Relaxed structures from a DFT study of antisite disorder in Ti3Al (P63/mmc); long-range order parameter 0.00, where 1 is ordered and 0 random

They can include metastable forms, forms that only their symmetry keeps from distorting, and reference structures, such as a clean host or a free molecule. Many lattices were held, and may come from another functional. Learned potentials proposed many of the starting structures, and made any amorphous part.

A periodic cell (48 Al and 144 Ti atoms), relaxed in PBEsol with the lattice free:
192
Lattice="5.6929 9.8414 9.1752 5.8209 -9.9459 9.208 11.5123 -0.0587 -9.1909" pbc="T T T"
Ti 12.972 0.747 -5.772
Ti 10.078 0.821 -5.783
Ti 11.456 -1.705 -5.668
Ti 14.412 -3.47 -3.484
Ti 10.052 -0.827 -3.47
Ti 14.397 1.57 -3.455
Ti 12.987 4.12 -3.453
Al 11.493 -3.365 -3.445
Ti 7.292 -0.931 -3.426
Ti 12.967 -0.947 -3.42
Ti 8.624 1.638 -3.421
Ti 11.548 1.566 -3.446
Ti 14.425 -6.581 -1.194
Al 10.085 -4.192 -1.158
Ti 14.397 -1.814 -1.17
Ti 7.236 0.666 -1.156
Al 4.355 0.768 -1.163
Ti 10.06 0.756 -1.156
Ti 14.366 3.255 -1.217
Ti 15.777 5.718 -1.209
Ti 12.861 5.754 -1.169
Ti 12.898 -4.215 -1.125
Ti 15.922 -4.212 -1.095
Al 8.724 -1.766 -1.134
Ti 5.886 -1.733 -1.112
Al 11.513 -1.716 -1.142
Ti 15.734 0.69 -1.146
Ti 12.928 0.78 -1.141
Ti 8.597 3.264 -1.134
Ti 11.425 3.262 -1.141
Ti 14.461 -8.343 1.117
Ti 15.933 -5.911 1.111
Ti 10.033 -5.825 1.115
Ti 5.756 -3.386 1.102
Ti 11.617 -3.428 1.138
Ti 4.318 -0.892 1.116
Ti 12.984 -0.901 1.106
Ti 5.82 1.511 1.07
Al 11.487 1.6 1.134
Ti 3.024 1.699 1.144
Al 7.118 4.035 1.145
Ti 15.892 4.058 1.11
Ti 11.461 6.519 1.128
Ti 14.339 6.489 1.114
Ti 17.15 6.538 1.127
Ti 15.859 9.018 1.124
Al 17.389 -8.345 1.163
Ti 13.042 -5.88 1.193
Ti 8.661 -3.391 1.225
Ti 14.427 -3.446 1.178
Ti 17.323 -3.332 1.175
Ti 1.434 -0.91 1.154
Ti 7.331 -0.927 1.174
Ti 10.158 -0.864 1.182
Ti 15.754 -0.898 1.158
Al 17.291 1.518 1.163
Ti 8.595 1.591 1.169
Al 14.395 1.642 1.159
Ti 10.024 4.019 1.21
Ti 12.944 4.017 1.164
Ti 12.984 -9.144 3.401
Al 11.452 -6.724 3.413
Al 14.461 -6.722 3.435
Ti 8.578 -6.64 3.419
Ti 7.106 -4.167 3.397
Ti 10.193 -4.232 3.384
Ti 15.853 -4.249 3.411
Ti 11.546 -1.767 3.418
Ti 14.344 -1.813 3.442
Al 2.828 -1.685 3.443
Ti 17.224 -1.693 3.433
Ti 4.329 0.732 3.398
Ti 12.975 0.708 3.428
Ti 10.041 0.796 3.429
Al 11.493 3.185 3.441
Al 2.873 3.299 3.441
Ti 12.83 5.643 3.427
Ti 7.124 5.737 3.383
Ti 15.717 5.715 3.433
Ti 18.562 5.655 3.413
Ti 11.513 8.155 3.437
Ti 14.319 8.2 3.386
Ti 17.364 -6.726 3.455
Al 12.987 -4.26 3.483
Ti 18.724 -4.19 3.453
Ti 4.334 -4.037 3.462
Ti 5.765 -1.686 3.46
Ti 8.664 -1.668 3.463
Al 7.169 0.762 3.466
Ti 15.731 0.76 3.483
Al 18.663 0.778 3.453
Ti 5.702 3.181 3.501
Ti 14.365 3.234 3.516
Al 17.176 3.215 3.461
Ti 8.525 3.253 3.483
Ti 10.016 5.729 3.471
Al 11.625 -8.378 5.736
Al 10.119 -5.862 5.719
Ti 15.905 -5.922 5.73
Al 4.392 -5.822 5.735
Al 7.261 -5.844 5.713
Ti 8.688 -3.456 5.693
Al 14.409 -3.47 5.735
Ti 17.197 -3.399 5.72
Ti 4.267 -0.97 5.715
Ti 15.734 -0.976 5.748
Ti 18.603 -0.887 5.685
Ti 8.629 1.47 5.737
Ti 11.48 1.537 5.718
Al 14.363 1.544 5.747
Ti 10.078 4.022 5.739
Al 18.66 3.973 5.72
Al 4.293 4.106 5.714
Ti 7.137 4.182 5.741
Ti 14.322 6.472 5.659
Ti 5.783 6.621 5.668
Ti 8.817 -8.354 5.781
Al 13.02 -5.901 5.765
Ti 11.59 -3.433 5.79
Ti 5.833 -3.337 5.772
Ti 20.119 -3.325 5.792
Ti 10.141 -0.956 5.754
Ti 7.162 -0.87 5.795
Ti 12.963 -0.924 5.756
Ti 20.152 1.414 5.765
Ti 5.765 1.544 5.775
Ti 17.263 1.512 5.775
Al 12.916 4.003 5.783
Ti 15.818 4.011 5.765
Ti 11.465 6.468 5.76
Ti 8.541 6.553 5.771
Ti 10.174 8.975 5.752
Ti 8.699 -6.654 8.043
Ti 11.484 -6.706 7.995
Al 5.831 -6.636 8.011
Ti 10.03 -4.169 8.049
Ti 14.364 -1.832 8.047
Ti 8.595 -1.68 8.021
Ti 17.256 -1.734 8.012
Ti 10.083 0.74 8.036
Al 18.683 0.716 8.019
Al 21.63 0.76 8.025
Al 14.304 3.133 8.024
Ti 8.59 3.205 7.999
Al 5.695 3.251 8.024
Ti 13.007 5.634 8.02
Ti 9.962 5.715 8.014
Ti 5.698 8.251 7.99
Ti 7.327 -9.13 8.061
Al 12.925 -4.282 8.081
Ti 15.854 -4.263 8.071
Ti 7.2 -4.142 8.08
Ti 11.523 -1.787 8.067
Ti 5.712 -1.627 8.059
Ti 20.152 -1.636 8.056
Ti 12.916 0.624 8.094
Ti 15.787 0.732 8.053
Al 7.191 0.783 8.071
Ti 11.412 3.223 8.093
Ti 17.321 3.15 8.053
Ti 7.096 5.703 8.114
Ti 8.552 8.171 8.079
Ti 7.303 -5.848 10.315
Ti 14.4 -3.454 10.339
Ti 15.865 -0.977 10.343
Ti 18.689 -0.956 10.318
Ti 10.119 -0.88 10.336
Al 7.207 -0.831 10.347
Ti 8.758 1.529 10.349
Ti 14.374 1.519 10.306
Al 17.256 1.507 10.321
Al 12.892 3.977 10.319
Ti 10.115 -5.79 10.414
Al 11.503 -3.381 10.379
Ti 8.675 -3.266 10.362
Ti 13.029 -0.982 10.422
Ti 11.582 1.475 10.391
Al 7.192 3.973 10.364
Ti 9.976 4.083 10.375
Al 8.588 6.513 10.362
Ti 11.567 -1.673 12.623
Al 11.423 3.24 12.637
Ti 10.024 -4.106 12.705
Ti 14.465 -1.734 12.697
Ti 8.604 -1.555 12.669
Al 13.018 0.722 12.671
Al 15.815 0.7 12.656
Al 10.129 0.77 12.682
Al 8.583 3.283 12.652
Ti 10.133 -0.853 14.941
Al 13.028 -0.857 14.946
Ti 11.606 1.537 14.951

A periodic cell (48 Al and 144 Ti atoms), relaxed in PBEsol with the lattice free:
192
Lattice="-8.6277 4.9102 9.1651 -5.7412 9.8852 -9.1901 -11.5553 -9.9141 -4.5806" pbc="T T T"
Ti -14.49 -1.721 -10.396
Ti -18.729 0.822 -10.325
Ti -15.822 0.808 -10.333
Ti -12.952 0.789 -10.345
Ti -17.213 3.285 -10.316
Ti -14.354 3.283 -10.298
Ti -11.541 3.298 -10.317
Ti -10.153 5.797 -10.306
Ti -18.702 -0.947 -8.082
Ti -13.078 -0.882 -8.056
Ti -15.943 -0.849 -8.118
Ti -8.679 6.558 -8.084
Al -7.161 9.014 -8.07
Ti -14.429 -3.453 -8.024
Al -20.161 1.56 -8.019
Ti -14.411 1.596 -8.024
Ti -11.581 1.571 -8.035
Ti -17.278 1.671 -8.044
Ti -18.711 4.05 -8.042
Ti -15.853 4.139 -8.014
Al -13.013 4.086 -8.021
Ti -10.176 4.147 -8.009
Al -14.451 6.616 -7.998
Ti -11.561 6.597 -8.015
Al -15.905 -4.216 -5.755
Ti -14.464 -1.704 -5.801
Ti -7.207 0.733 -5.807
Ti -15.848 0.759 -5.786
Al -23.041 3.246 -5.751
Ti -11.49 3.312 -5.761
Ti -18.683 5.693 -5.772
Ti -13.05 5.745 -5.766
Ti -7.169 5.708 -5.822
Ti -4.3 5.754 -5.779
Ti -8.603 8.095 -5.767
Al -5.78 8.21 -5.804
Ti -14.402 8.262 -5.758
Ti -11.471 8.319 -5.82
Ti -11.388 -6.575 -5.718
Al -12.959 -4.199 -5.745
Ti -10.106 -4.049 -5.67
Ti -17.215 -1.731 -5.729
Ti -11.643 -1.671 -5.699
Ti -8.694 -1.59 -5.677
Ti -18.735 0.757 -5.708
Al -13.005 0.766 -5.734
Al -10.164 0.801 -5.724
Al -17.26 3.249 -5.748
Ti -14.357 3.198 -5.735
Ti -5.888 3.183 -5.681
Ti -20.161 3.252 -5.699
Al -8.678 3.278 -5.745
Al -21.601 5.732 -5.741
Ti -15.89 5.8 -5.742
Ti -10.085 5.79 -5.742
Ti -10.027 10.679 -5.722
Ti -12.985 -5.909 -3.452
Ti -14.408 -3.475 -3.495
Ti -8.581 -3.261 -3.453
Ti -5.825 1.53 -3.456
Ti -22.998 1.559 -3.499
Al -14.424 1.619 -3.451
Ti -24.554 3.997 -3.497
Ti -4.416 4.027 -3.506
Ti -21.682 4.116 -3.479
Ti -18.711 4.099 -3.475
Ti -12.912 4.109 -3.532
Al -10.046 4.1 -3.464
Ti -11.475 6.547 -3.468
Al -8.594 6.505 -3.468
Ti -20.137 6.551 -3.478
Ti -5.725 6.586 -3.497
Ti -12.877 9.008 -3.546
Ti -9.979 9.011 -3.47
Al -15.832 9.052 -3.459
Ti -14.325 11.423 -3.481
Ti -11.479 11.508 -3.482
Al -11.497 -8.261 -3.408
Ti -15.971 -5.837 -3.415
Ti -10.013 -5.738 -3.42
Ti -11.634 -3.381 -3.432
Ti -17.206 -3.269 -3.396
Ti -18.607 -0.855 -3.395
Ti -15.807 -0.851 -3.401
Al -13.015 -0.889 -3.423
Ti -10.207 -0.778 -3.438
Al -7.297 -0.803 -3.406
Ti -20.101 1.497 -3.41
Ti -11.566 1.641 -3.412
Ti -8.776 1.6 -3.444
Ti -17.245 1.682 -3.437
Al -7.214 4.039 -3.411
Ti -15.876 4.142 -3.433
Ti -22.989 6.627 -3.425
Ti -17.293 6.606 -3.428
Ti -14.425 6.551 -3.416
Al -18.701 9.066 -3.432
Ti -2.849 -1.625 -1.26
Ti -12.912 -4.188 -1.15
Ti -5.711 -1.553 -1.158
Ti -21.579 0.755 -1.175
Ti -12.949 0.826 -1.189
Al -7.244 0.807 -1.163
Ti -15.778 0.867 -1.154
Ti -4.233 0.872 -1.185
Ti -20.206 3.255 -1.172
Ti -14.33 3.269 -1.23
Ti -11.448 3.324 -1.179
Ti -2.891 3.33 -1.166
Ti -12.966 5.752 -1.166
Al -10.039 5.757 -1.175
Ti -11.443 8.243 -1.195
Ti -8.543 8.171 -1.179
Ti -14.418 8.267 -1.18
Ti -12.883 10.625 -1.179
Al -15.833 10.678 -1.203
Al -9.985 10.691 -1.18
Ti -14.327 13.086 -1.184
Ti -14.493 -6.669 -1.103
Ti -15.79 -4.231 -1.093
Al -10.075 -4.098 -1.133
Ti -7.263 -4.099 -1.071
Ti -14.472 -1.819 -1.142
Al -11.567 -1.667 -1.134
Al -8.697 -1.651 -1.115
Ti -20.06 -1.632 -1.126
Al -17.231 -1.632 -1.116
Al -18.656 0.818 -1.123
Ti -10.1 0.777 -1.104
Ti -1.367 0.91 -1.103
Ti -8.583 3.219 -1.145
Ti -17.375 3.282 -1.149
Al -5.779 3.265 -1.135
Ti -18.726 5.721 -1.135
Ti -7.138 5.699 -1.099
Al -15.852 5.778 -1.126
Ti -17.319 8.285 -1.114
Ti -17.336 -3.317 1.105
Ti -21.561 -0.919 1.114
Al -15.826 -0.878 1.131
Ti -13.059 -0.893 1.094
Al -7.255 -0.842 1.105
Ti -4.202 -0.798 1.068
Ti -20.187 1.569 1.148
Al -17.29 1.632 1.139
Al -14.378 1.618 1.096
Al -11.523 1.637 1.124
Ti -5.722 1.603 1.116
Ti -15.779 3.972 1.106
Ti -10.092 4.054 1.087
Al -14.447 6.517 1.105
Al -11.487 6.521 1.092
Ti -8.629 6.608 1.078
Ti -12.96 8.889 1.143
Ti -15.899 8.99 1.116
Ti -10.047 9.029 1.08
Ti -14.42 11.42 1.088
Al -15.896 -5.819 1.21
Ti -14.441 -3.406 1.195
Ti -20.134 -3.331 1.168
Al -11.573 -3.292 1.161
Al -18.665 -0.818 1.186
Al -8.674 1.619 1.167
Al -2.898 1.652 1.163
Ti -12.967 3.998 1.175
Ti -18.755 4.061 1.162
Ti -7.216 4.096 1.181
Ti -17.367 6.518 1.179
Ti -10.221 -0.808 1.295
Ti -17.196 -1.706 3.438
Ti -15.835 0.835 3.395
Ti -12.97 0.805 3.403
Al -7.189 0.835 3.391
Al -11.527 3.288 3.427
Ti -12.928 5.793 3.366
Ti -10.044 5.772 3.368
Ti -7.205 5.788 3.395
Ti -11.411 8.195 3.429
Ti -18.681 -4.151 3.491
Ti -14.411 -1.624 3.492
Ti -11.631 -1.649 3.456
Ti -10.074 0.872 3.496
Ti -14.454 3.247 3.517
Ti -8.594 3.271 3.487
Ti -5.78 3.329 3.489
Ti -15.809 -0.768 5.748
Ti -14.406 1.583 5.721
Ti -11.553 1.614 5.677
Al -12.937 4.101 5.698
Ti -10.038 4.112 5.739
Ti -7.189 4.16 5.722
Ti -11.474 6.532 5.722

A periodic cell (48 Al and 144 Ti atoms), relaxed in PBEsol with the lattice free:
192
Lattice="0.0314 -0.0496 13.783 11.4851 -9.9538 0.0616 11.4452 9.9077 -0.0094" pbc="T T T"
Al 15.753 -5.777 1.135
Ti 1.372 -0.854 1.101
Ti 4.242 -0.809 1.112
Ti 11.379 1.528 1.143
Al 2.883 1.634 1.114
Al 8.504 1.565 1.101
Ti 5.726 1.725 1.098
Ti 10.004 4.011 1.088
Al 7.071 4.157 1.148
Ti 14.229 6.619 1.11
Ti 11.494 -8.321 1.215
Ti 10.125 -5.839 1.2
Ti 12.917 -5.834 1.167
Ti 7.239 -5.716 1.174
Ti 5.75 -3.35 1.164
Ti 8.726 -3.271 1.203
Al 11.483 -3.331 1.226
Al 17.241 -3.315 1.202
Ti 14.265 -3.244 1.239
Al 21.514 -0.959 1.204
Ti 7.098 -0.875 1.164
Ti 15.774 -0.882 1.156
Al 9.95 -0.834 1.186
Al 12.932 -0.79 1.196
Ti 14.443 1.624 1.197
Ti 20.041 1.619 1.206
Ti 12.879 3.97 1.161
Al 15.732 4.136 1.173
Ti 11.449 6.4 1.175
Ti 8.664 6.499 1.168
Ti 18.724 -0.805 1.268
Ti 17.283 1.615 1.317
Ti 14.479 -6.701 3.403
Ti 2.865 -1.749 3.414
Al 5.68 -1.694 3.433
Ti 17.254 -1.732 3.435
Ti 4.338 0.738 3.405
Ti 1.491 0.825 3.433
Al 7.156 0.783 3.448
Ti 8.54 3.238 3.397
Al 5.743 3.315 3.39
Ti 17.257 3.347 3.435
Al 15.739 5.733 3.447
Ti 11.486 8.109 3.42
Ti 11.512 -6.68 3.531
Ti 8.663 -6.609 3.466
Ti 10.061 -4.16 3.547
Ti 12.903 -4.167 3.504
Ti 7.223 -4.116 3.526
Ti 15.728 -4.105 3.485
Al 20.101 -1.738 3.482
Ti 11.496 -1.593 3.45
Ti 14.376 -1.631 3.511
Ti 21.555 0.749 3.478
Al 10.004 0.786 3.467
Ti 15.791 0.806 3.498
Ti 12.957 0.87 3.524
Ti 11.373 3.294 3.45
Ti 14.327 3.269 3.495
Ti 10.053 5.735 3.508
Al 12.902 5.675 3.476
Ti 7.192 5.758 3.475
Ti 8.581 -1.703 3.58
Ti 18.713 0.782 3.598
Ti 13.008 -5.815 5.749
Ti 15.854 -5.764 5.663
Al 4.25 -0.88 5.725
Ti 21.476 -0.854 5.721
Ti 1.386 -0.823 5.743
Ti 2.85 1.642 5.675
Al 7.147 4.108 5.714
Ti 9.895 4.102 5.707
Ti 15.844 4.063 5.688
Al 11.534 -8.311 5.816
Ti 7.22 -5.906 5.795
Ti 10.119 -5.811 5.825
Ti 5.695 -3.368 5.761
Ti 11.494 -3.273 5.772
Ti 14.342 -3.32 5.836
Ti 17.195 -3.334 5.77
Al 18.681 -0.942 5.787
Ti 7.042 -0.849 5.772
Ti 10.158 -0.798 5.799
Ti 13.005 -0.835 5.791
Ti 15.863 -0.837 5.847
Ti 8.581 1.546 5.762
Ti 11.397 1.648 5.763
Al 14.384 1.633 5.813
Al 17.229 1.597 5.788
Ti 5.74 1.658 5.772
Ti 20.192 1.667 5.831
Ti 12.898 4.009 5.781
Ti 11.535 6.449 5.787
Ti 14.306 6.453 5.759
Ti 8.639 6.564 5.759
Ti 8.641 -3.397 5.865
Ti 14.405 -6.636 7.973
Ti 5.653 -1.795 8.005
Ti 2.825 -1.69 8.029
Ti 8.65 -1.66 8.011
Ti 4.324 0.746 8.037
Ti 18.731 0.732 7.992
Al 1.458 0.793 8.034
Ti 12.859 0.939 8.041
Ti 5.688 3.266 7.96
Ti 8.515 3.287 8.038
Al 9.999 5.683 8.028
Ti 11.419 8.157 8.017
Ti 11.548 -6.693 8.095
Ti 8.661 -6.564 8.141
Ti 7.173 -4.193 8.117
Al 10.122 -4.155 8.109
Ti 12.922 -4.194 8.133
Ti 15.753 -4.189 8.054
Ti 11.488 -1.652 8.05
Ti 14.388 -1.74 8.122
Ti 20.154 -1.736 8.075
Ti 21.61 0.674 8.091
Ti 7.152 0.788 8.061
Ti 10.017 0.891 8.143
Al 14.407 3.238 8.068
Ti 17.346 3.181 8.077
Ti 11.432 3.34 8.058
Ti 15.785 5.638 8.081
Ti 7.088 5.685 8.116
Al 12.951 5.696 8.051
Ti 17.28 -1.698 8.161
Ti 15.805 0.763 8.164
Al 12.919 -5.825 10.337
Ti 15.695 -5.796 10.274
Al 1.443 -0.878 10.34
Ti 7.241 -0.883 10.32
Ti 18.739 -0.882 10.331
Ti 4.321 -0.799 10.338
Al 5.679 1.645 10.315
Ti 17.381 1.555 10.332
Ti 20.198 1.609 10.343
Ti 2.85 1.719 10.312
Ti 10.001 3.943 10.333
Ti 11.498 6.38 10.275
Ti 8.642 6.506 10.285
Ti 14.306 6.612 10.314
Al 11.516 -8.387 10.401
Ti 7.178 -5.82 10.449
Ti 10.061 -5.815 10.38
Ti 17.101 -3.415 10.428
Al 5.741 -3.325 10.359
Ti 8.673 -3.346 10.359
Ti 11.505 -3.31 10.433
Al 14.331 -3.344 10.415
Al 10.063 -0.871 10.375
Al 15.817 -0.886 10.397
Ti 12.891 -0.774 10.352
Al 8.523 1.624 10.4
Al 14.408 1.587 10.365
Al 11.52 1.654 10.386
Ti 15.892 3.969 10.38
Ti 7.105 4.079 10.413
Ti 13.055 4.069 10.357
Ti 21.509 -0.956 10.539
Ti 9.998 5.671 12.539
Ti 11.521 -6.759 12.638
Al 14.33 -6.623 12.602
Al 2.866 -1.717 12.615
Ti 5.743 -1.737 12.645
Ti 14.287 -1.683 12.639
Ti 7.016 0.742 12.632
Ti 1.482 0.752 12.592
Al 4.281 0.84 12.602
Ti 9.965 0.818 12.628
Al 14.406 3.232 12.647
Ti 5.616 3.345 12.573
Al 7.121 5.753 12.633
Ti 11.495 8.05 12.621
Ti 8.635 -6.718 12.699
Ti 10.058 -4.253 12.668
Al 12.886 -4.161 12.733
Ti 7.216 -4.129 12.664
Ti 15.715 -4.13 12.749
Al 20.07 -1.809 12.749
Ti 8.63 -1.708 12.653
Al 17.215 -1.724 12.665
Ti 11.465 -1.627 12.721
Ti 18.678 0.696 12.675
Ti 21.521 0.696 12.729
Ti 12.948 0.817 12.709
Al 15.855 0.761 12.692
Ti 17.23 3.203 12.732
Ti 8.462 3.272 12.707
Ti 11.524 3.269 12.674
Ti 12.894 5.685 12.655
Ti 15.765 5.706 12.656
